Relaxed structures: amorphous In39Sn35Zr26 oxide

A learned potential made each cell by melting and quenching, and DFT then relaxed it at 0 K.

A cell of the glass, with its volume free (In14O65Sn13Zr9), relaxed in r2SCAN+rVV10:
101
Lattice="10.8712 0 0 0 10.8712 0 0 0 10.8712" pbc="T T T"
Zr 0.812 7.939 0.012
O 2.161 9.445 0.024
O 9.103 5.318 0.088
O 6.497 1.22 0.324
O 0.924 1.985 0.306
In 10.837 3.934 0.278
O 4.656 5.782 0.414
O 6.971 3.767 0.893
O 9.779 8.422 0.855
O 9.477 0.409 1.041
Zr 2.773 2.043 1.016
O 2.092 4.376 1.042
O 5.021 9.028 0.954
Zr 8.31 2.184 1.31
O 7.066 6.984 1.406
O 2.325 7.449 1.395
O 0.172 6.206 1.455
Sn 9.053 6.63 1.587
O 7.723 9.679 1.703
Sn 5.305 4.416 1.757
O 3.534 0.325 1.868
In 5.609 0.846 2.146
O 9.865 3.335 2.115
Zr 3.184 9.179 2.069
O 4.5 2.677 2.411
Sn 1.891 5.854 2.514
Sn 6.279 8.539 2.531
O 0.85 9.724 2.552
Zr 9.686 9.881 2.672
O 1.707 2.027 2.887
O 7.43 1.601 3.057
O 4.47 7.712 3.091
O 3.705 5.07 3.214
O 6.357 4.998 3.348
O 9.268 7.637 3.371
O 5.681 10.207 3.529
O 10.085 0.932 3.744
Sn 10.86 2.86 3.829
O 1.15 4.516 3.938
In 3.196 2.898 4.107
In 1.291 0.201 4.173
O 1.777 7.004 4.218
O 3.067 9.904 4.215
Sn 5.152 6.204 4.34
O 6.68 7.63 4.352
O 8.594 9.922 4.435
O 9.229 3.229 4.931
Zr 8.164 1.159 4.992
O 4.47 1.653 5.165
Zr 8.415 8.072 5.214
Sn 4.787 10.6 5.284
O 1.31 1.997 5.368
Sn 2.036 5.536 5.589
O 0.621 9.687 5.652
O 3.315 4.016 5.831
O 3.895 6.747 5.807
In 2.394 8.508 5.751
O 7.043 2.645 6.004
O 6.658 10.861 6.014
Sn 8.059 4.389 6.099
O 6.096 5.17 6.139
O 8.85 6.255 6.3
O 9.391 0.794 6.578
O 4.057 9.433 6.697
In 5.122 3.226 6.8
O 0.751 4.442 6.763
O 1.485 6.973 6.936
O 6.825 7.959 7.009
O 9.182 8.826 7.124
In 1.828 2.645 7.364
Zr 10.698 10.237 7.409
In 5.134 6.587 7.564
In 6.98 9.938 7.837
O 3.755 2.145 7.945
O 8.848 4.066 7.93
O 1.729 9.991 8.137
Sn 8.379 7.215 8.206
O 0.357 1.379 8.294
In 9.182 2.03 8.317
O 3.928 5.024 8.314
Sn 0.661 5.746 8.295
O 6.311 2.989 8.689
In 3.595 9.683 8.919
O 5.389 10.705 8.86
O 8.306 0.223 9
O 6.871 6.092 9.02
O 10.156 6.911 9.072
O 4.491 7.845 9.081
O 1.266 4.09 9.343
Zr 5.108 1.68 9.622
O 7.584 8.557 9.643
O 10.524 9.659 9.653
In 7.609 4.287 9.794
O 1.836 6.577 9.772
In 1.129 0.302 10.005
Sn 3.152 4.96 10.13
O 3.229 0.862 10.182
O 9.108 2.739 10.304
In 5.835 7.459 10.572
Sn 8.693 9.931 10.625
O 4.15 3.234 10.787

A cell of the glass, with its volume free (In14O65Sn12Zr10), relaxed in r2SCAN+rVV10:
101
Lattice="10.9123 0 0 0 10.9123 0 0 0 10.9123" pbc="T T T"
Zr 0.837 0.477 0.087
O 9.169 2.808 0.385
O 2.95 0.291 0.606
O 0.611 9.294 0.758
O 1.27 2.386 0.997
O 8.579 8.852 1.152
In 8.476 6.69 1.309
O 4.457 8.513 1.321
Sn 6.553 9.248 1.266
O 0.002 4.7 1.365
O 7.687 0.395 1.471
In 2.956 3.524 1.454
Sn 4.728 6.486 1.504
O 10.405 0.693 1.632
O 5.523 4.587 1.728
Zr 1.099 6.478 1.733
O 2.937 5.541 1.811
O 6.561 7.251 1.789
Sn 10.432 2.746 2.016
In 2.836 9.599 2.076
Sn 10.174 9.596 2.254
O 10.254 7.477 2.647
O 8.512 5.25 2.768
O 2.204 7.747 2.896
O 1.12 10.218 3.139
O 6.134 2.07 3.249
O 6.643 9.756 3.193
O 8.774 2.517 3.343
In 6.875 4.045 3.301
O 3.335 3.3 3.438
Zr 7.747 0.622 3.457
O 4.194 10.653 3.453
O 0.763 5.578 3.787
Sn 4.306 1.674 3.942
O 0.374 2.669 3.862
O 9.515 10.399 4.025
Sn 9.697 6.132 4.198
O 4.925 7.666 4.523
O 2.468 1.176 4.841
O 8.124 7.403 4.759
In 1.808 3.913 4.879
In 1.921 7.182 4.883
Zr 5.359 9.605 4.863
Zr 0.81 10.905 4.976
Sn 9.761 2.93 5.228
O 5.991 4.868 5.177
O 6.823 0.109 5.283
O 8.751 4.693 5.278
O 2.967 5.526 5.591
Sn 6.369 6.817 5.577
O 1.545 9.071 5.665
O 4.837 2.181 5.819
O 10.612 7.064 5.768
O 7.895 2.419 5.982
O 10.378 1.235 6.084
O 0.198 4.067 6.249
In 8.99 8.469 6.353
O 4.117 10.193 6.423
In 4.411 4.278 6.638
O 6.505 8.68 6.56
Sn 3.336 1.133 6.73
O 2.558 3.043 6.869
O 1.506 0.247 7.063
Sn 7.506 0.783 7.061
In 7.613 4.15 7.119
O 8.974 10.281 7.249
O 7.117 6.231 7.33
In 0.048 5.752 7.494
In 2.407 9.244 7.662
O 4.111 7.74 7.955
O 5.863 3.843 8.15
O 6.04 0.244 8.206
Zr 10.549 0.558 8.157
O 1.451 7.296 8.197
O 9.597 7.666 8.22
O 9.184 4.858 8.34
O 3.345 4.894 8.404
O 8.577 1.729 8.546
Zr 5.561 9.175 8.511
O 3.585 1.564 8.631
Zr 2.286 3.24 8.95
Zr 8.042 6.652 9.105
O 0.839 9.972 9.097
O 0.837 4.651 9.246
O 3.816 9.942 9.227
O 0.772 1.805 9.324
Sn 3.107 6.614 9.281
O 6.79 8.049 9.632
In 0.155 8.17 9.839
O 9.742 0.089 10.09
Zr 4.517 0.768 10.206
In 5.77 4.127 10.316
In 9.947 4.444 10.299
O 4.665 6.045 10.458
Sn 8.107 1.217 10.568
O 6.258 2.064 10.553
O 3.751 3.058 10.554
O 7.634 5.258 10.564
O 9.805 6.656 10.592
O 6.034 10.298 10.581
O 1.852 7.07 10.805

A cell of the glass, with its volume free (In14O65Sn13Zr9), relaxed in r2SCAN+rVV10:
101
Lattice="10.9796 0 0 0 10.9796 0 0 0 10.9796" pbc="T T T"
In 5.718 1.251 0.116
O 6.606 3.202 0.223
O 4.808 5.437 0.178
O 7.864 5.762 0.257
O 5.37 8.015 0.351
O 4.148 10.795 0.498
O 1.226 1.613 0.843
O 9.727 0.66 0.895
Sn 3.545 4.049 1.006
O 7.999 8.379 1.028
O 1.669 9.966 1.068
O 4.143 2.215 1.431
O 1.521 4.448 1.388
O 10.573 6.565 1.431
In 6.393 6.577 1.557
O 2.473 7.296 1.648
Zr 2.794 0.612 1.82
O 9.528 3.509 1.819
Zr 0.706 8.343 1.838
Zr 8.342 10.341 1.833
O 7.117 1.224 2.035
Zr 7.513 3.315 1.984
Sn 10.734 1.819 2.237
O 10.082 9.523 2.573
O 4.005 4.883 2.734
Zr 10.96 5.022 2.837
O 7.171 5.054 2.892
O 6.738 9.925 3.098
O 1.14 0.606 3.223
O 5.436 7.211 3.205
In 3.288 6.795 3.496
O 3.917 0.731 3.711
Sn 5.944 0.771 3.667
O 9.473 0.852 3.66
O 0.139 3.176 3.725
O 6.224 2.738 3.77
O 0.915 8.342 3.932
O 9.771 6.101 4.101
O 3.738 8.802 4.171
Sn 0.036 10.328 4.345
O 1.231 5.698 4.357
In 4.7 3.978 4.454
Zr 5.863 8.615 4.538
In 7.888 5.535 4.835
O 2.791 3.055 4.851
In 9.845 2.31 5.198
O 3.594 5.688 5.276
O 7.257 7.461 5.326
O 9.898 9.087 5.443
O 5.903 10.671 5.35
O 8.292 3.544 5.534
O 1.821 10.613 5.525
Zr 10.871 7.257 5.562
Sn 3.16 1.216 5.653
O 6.074 4.827 5.904
Sn 1.864 4.524 5.953
Sn 3.13 9.117 6.03
O 10.506 0.671 6.273
O 4.934 2.113 6.427
O 4.883 8.124 6.426
O 0.065 3.488 6.498
O 1.895 7.737 6.588
O 9.116 6.206 6.658
Sn 6.864 3.244 6.976
O 0.65 5.818 7.14
In 4.676 6.068 7.059
O 3.834 10.708 7.072
O 2.319 2.069 7.317
O 7.55 9.633 7.319
Zr 6.004 0.048 7.382
O 7.446 1.419 7.414
In 7.591 7.521 7.417
In 9.549 10.071 7.366
O 3.141 4.629 7.543
O 10.602 8.258 7.703
Sn 9.966 4.756 7.866
In 0.429 1.597 8.041
O 8.097 4.221 8.328
Sn 3.793 2.899 8.42
O 5.542 3.825 8.428
O 6.064 6.569 8.521
Sn 1.166 7.384 8.543
O 5.468 9.706 8.938
O 10.094 0.191 9.016
O 4.822 1.266 9.118
O 10.822 3.326 9.109
O 2.694 8.548 9.305
O 1.674 0.393 9.392
O 8.239 8.032 9.385
In 3.525 10.473 9.428
O 10.404 5.989 9.552
In 6.613 4.906 9.809
O 2.081 6.124 9.789
O 2.881 3.423 10.146
Sn 6.714 8.97 10.276
In 0.959 4.465 10.366
Zr 0.235 10.796 10.681
In 3.546 7.24 10.793
Sn 9.333 7.16 10.877
O 10.724 8.727 10.857
O 7.244 10.729 10.978

A cell of the glass, with its volume free (In14O63Sn12Zr9), relaxed in r2SCAN+rVV10:
98
Lattice="10.7009 0 0 0 10.7009 0 0 0 10.7009" pbc="T T T"
Zr 7.985 2.221 0.287
Sn 4.407 0.899 0.412
O 3.733 7.518 0.352
In 0.609 1.232 0.533
Zr 8.068 8.064 0.476
In 0.762 8.352 0.649
O 9.252 0.688 0.988
O 8.755 3.933 1.109
O 6.404 1.182 1.157
In 2.71 3.722 1.311
Zr 5.247 5.946 1.273
O 0.736 3.726 1.392
O 1.895 10.016 1.59
O 4.594 10.119 1.822
O 7.305 6.586 1.887
O 9.81 8.289 1.926
O 3.834 2.089 2.023
O 6.146 4.177 2.118
Sn 3.355 8.511 2.246
O 7.535 9.273 2.252
O 1.682 7.35 2.434
O 3.758 4.98 2.582
O 4.998 7.411 2.647
O 0.545 1.301 2.707
Sn 8.012 4.861 2.726
In 9.536 10.316 2.696
O 9.982 5.538 2.821
Sn 6.264 10.681 2.82
In 10.68 3.505 3.432
Zr 4.925 3.123 3.471
O 8.652 3.129 3.64
Sn 10.604 7.318 3.623
Sn 1.978 0.251 3.686
In 6.881 7.727 3.8
O 6.252 1.658 3.91
O 1.936 3.469 4.059
O 3.038 9.312 4.117
O 0.233 9.408 4.135
In 2.831 5.427 4.423
O 7.033 5.635 4.38
O 5.967 9.532 4.443
O 8.67 0.197 4.466
O 3.584 1.342 4.712
O 8.853 7.439 4.684
O 4.664 4.121 5.079
O 1.163 6.673 5.085
In 7.884 2.033 5.292
O 1.053 0.918 5.366
O 4 6.916 5.367
O 10.093 4.661 5.49
Sn 10.137 10.362 5.826
Sn 2.298 2.522 5.91
Zr 8.373 5.628 5.95
In 2.426 8.121 6.016
In 4.967 10.488 5.995
O 2.501 4.552 6.42
O 7.602 3.699 6.552
O 6.448 1.054 6.749
O 9.285 1.262 6.72
In 4.891 5.639 6.693
O 3.332 9.739 6.937
O 0.868 9.38 6.972
O 0.72 2.96 7.127
Zr 0.569 5.068 7.118
O 9.07 9.303 7.23
O 6.849 6.231 7.257
O 9.629 6.569 7.369
O 3.062 1.703 7.636
O 5.881 9.167 7.565
O 1.49 6.842 7.832
O 4.848 4.075 7.978
In 6.429 2.707 8.065
In 7.517 10.303 8.142
Sn 10.013 2.198 8.303
Zr 10.48 8.16 8.288
O 4.122 6.994 8.37
O 9.765 4.345 8.547
Zr 2.275 10.471 8.481
O 0.509 0.648 9.013
Sn 3.401 3.19 9.005
In 7.56 5.567 9.049
O 8.086 1.413 9.052
O 1.805 4.458 9.108
Sn 5.174 8.447 9.316
O 1.601 8.796 9.474
O 5.012 2.072 9.637
Sn 2.635 6.368 9.563
O 3.995 10.128 9.72
O 7.167 3.72 9.766
O 9.643 8.765 10.039
O 6.892 9.351 10.056
O 10.094 2.635 10.252
O 6.251 6.874 10.275
O 8.937 6.292 10.396
O 2.555 1.857 10.49
Zr 10.304 4.728 10.612
O 3.87 4.82 10.589
O 0.909 6.375 10.595

A cell of the glass, with its volume free (In14O65Sn13Zr9), relaxed in r2SCAN+rVV10:
101
Lattice="10.9065 0 0 0 10.9065 0 0 0 10.9065" pbc="T T T"
O 0.873 2.479 0.198
O 10.522 9.551 0.174
In 5.451 1.202 0.323
Zr 8.904 5.602 0.461
O 4.245 7.06 0.495
In 10.761 0.743 0.574
O 5.266 3.564 0.646
O 8.369 3.452 0.716
O 4.755 10.11 0.745
O 6.911 6.489 0.829
O 3.474 1.678 1.023
O 2.593 4.429 1.071
Zr 5.964 8.453 1.124
O 9.538 7.285 1.36
O 8.904 0.305 1.509
Sn 9.042 9.238 1.545
Sn 2.915 10.658 1.513
Zr 0.692 4.055 1.603
O 2.222 8.835 1.993
O 6.258 1.472 2.159
O 10.257 2.435 2.232
Zr 3.831 3.421 2.173
O 0.978 0.244 2.427
Zr 8.069 2.107 2.421
O 1.36 6.163 2.412
Sn 3.167 7.053 2.406
O 9.866 4.993 2.475
O 7.395 8.735 2.548
O 4.901 8.129 2.84
O 4.295 5.43 2.876
Sn 10.499 6.815 3.146
O 10.415 8.871 3.185
O 1.753 3.015 3.256
O 3.37 10.78 3.618
O 7.852 3.514 3.806
Sn 10.873 1.55 3.86
Zr 1.308 9.584 3.915
O 4.535 3.07 4.048
O 8.877 0.909 4.144
O 8.698 6.615 4.138
O 2.626 7.917 4.377
In 7.228 7.983 4.504
In 4.419 9.184 4.64
In 5.036 4.983 4.773
O 6.424 9.948 4.784
Zr 8.922 4.736 4.865
O 0.224 5.818 4.879
In 1.536 4.051 5.03
O 0.885 0.366 5.142
In 4.078 1.355 5.149
O 10.467 3.081 5.214
O 6.855 5.167 5.598
O 3.147 5.335 5.641
O 5.419 7.576 5.645
Zr 7.729 0.224 5.713
O 0.624 8.789 5.681
O 6.136 1.455 5.872
In 1.605 6.993 6.12
O 2.835 2.649 6.237
O 8.302 8.714 6.191
O 3.905 10.439 6.37
O 9.474 0.714 6.911
O 8.918 5.393 6.913
In 0.128 10.259 7.051
O 1.035 4.267 7.158
In 10.757 2.405 7.31
O 5.187 3.841 7.442
In 5.95 8.639 7.378
Sn 3.211 4.257 7.469
Sn 9.023 7.353 7.538
Sn 6.98 4.941 7.624
O 0.112 6.947 7.679
O 7.688 2.977 7.772
O 6.81 10.515 7.777
In 5.885 1.785 7.903
O 2.514 6.205 7.953
O 7.082 7.006 8.081
O 1.345 1.123 8.197
In 3.092 10.46 8.32
O 1.474 9.168 8.355
O 9.622 9.174 8.452
O 10.101 3.674 8.832
O 4.345 8.76 8.788
Zr 0.513 5.276 8.945
O 4.166 1.261 9.134
O 4.796 5.789 9.121
O 2.467 3.857 9.291
In 8.198 10.524 9.369
Sn 3.39 7.166 9.506
O 9.597 6.72 9.611
O 9.556 1.139 9.733
Sn 8.454 2.846 9.689
O 7.388 4.77 9.687
Sn 0.154 8.311 9.654
O 6.89 1.451 9.807
Sn 2.335 1.954 9.913
O 1.529 6.979 10.246
O 2.055 10.89 10.566
Sn 5.663 5.29 10.795
O 10.777 4.955 10.899
O 7.527 9.262 10.889

A cell of the glass, with its volume free (In14O65Sn12Zr10), relaxed in r2SCAN+rVV10:
101
Lattice="10.9493 0 0 0 10.9493 0 0 0 10.9493" pbc="T T T"
O 4.482 9.611 0.131
O 2.44 7.292 0.22
O 9.873 7.523 0.168
In 0.839 8.705 0.276
O 5.756 3.495 0.459
O 1.913 4.432 0.525
Zr 8.766 9.134 0.574
O 2.086 10.438 0.578
O 8.153 5.029 0.667
Sn 6.22 5.445 0.836
O 10.192 10.442 1.038
O 7.171 10.364 1.057
O 8.8 1.949 1.181
O 0.341 2.057 1.315
Zr 6.742 1.657 1.47
O 10.608 5.321 1.513
Sn 2.224 2.69 1.607
Sn 3.667 10.362 1.888
Zr 1.713 5.908 2.007
O 0.774 7.793 2.19
In 9.042 4.031 2.345
O 8.366 8.402 2.413
O 5.458 0.413 2.645
O 3.205 1.284 2.621
O 4.918 8.792 2.637
O 7.09 3.228 2.701
Zr 10.021 0.824 2.791
O 5.796 5.897 2.756
O 2.67 4.174 2.902
Zr 10.018 7.078 3.097
Zr 6.841 9.732 3.144
O 7.968 0.461 3.313
O 8.587 5.711 3.492
O 0.476 5.569 3.672
O 2.977 6.636 3.731
O 2.664 9.875 3.676
O 0.734 1.379 3.791
In 4.409 4.851 3.895
O 9.458 2.736 4.026
O 4.959 2.925 4.236
O 10.316 10.215 4.155
Sn 3.912 8.349 4.372
Zr 4.537 1.052 4.485
In 7.01 6.478 4.536
In 7.166 2.861 4.731
O 7.473 8.581 4.762
O 10.167 7.524 4.983
O 5.154 9.975 5.015
Zr 1.204 10.911 5.041
In 1.668 5.581 5.272
O 5.122 7.04 5.401
O 6.703 4.719 5.645
O 2.94 1.075 5.732
Zr 9.21 9.136 5.652
O 6.215 1.31 5.79
Sn 10.333 2.967 5.862
O 3.543 4.709 5.873
O 3.076 8.826 6.199
O 1.162 3.767 6.254
O 0.146 1.213 6.47
O 9.583 4.77 6.495
O 8.453 2.565 6.569
O 0.403 9.589 6.586
O 1.196 6.82 6.824
In 2.902 2.865 6.933
O 8.629 10.66 6.858
In 4.725 9.813 7.111
In 4.56 5.955 7.177
O 8.672 7.807 7.22
Sn 7.404 1.176 7.536
In 10.254 6.408 7.505
In 7.717 4.433 7.553
Sn 1.795 8.483 7.742
In 10.393 10.831 8.102
O 5.958 0.046 8.189
O 6.3 5.883 8.178
O 3.66 1.57 8.424
O 6.519 2.878 8.409
O 3.254 7.041 8.544
O 3.735 4.189 8.581
O 5.534 8.444 8.608
O 3.073 9.851 8.635
Sn 7.377 7.479 8.809
O 8.691 5.904 8.978
O 8.89 0.962 9.205
O 0.464 9.103 9.163
O 0.461 6.017 9.307
O 0.679 1.061 9.417
O 8.05 9.211 9.594
Sn 4.893 2.764 9.679
In 2.395 5.392 9.733
Sn 2.547 0.481 9.781
O 10.025 3.657 9.804
In 6.234 10.224 10.068
Zr 4.351 7.706 10.29
O 5.822 1.212 10.645
Sn 10.117 1.884 10.559
Sn 9.889 5.499 10.571
O 6.499 7.296 10.793
O 3.213 2.055 10.887
O 4.426 5.79 10.906
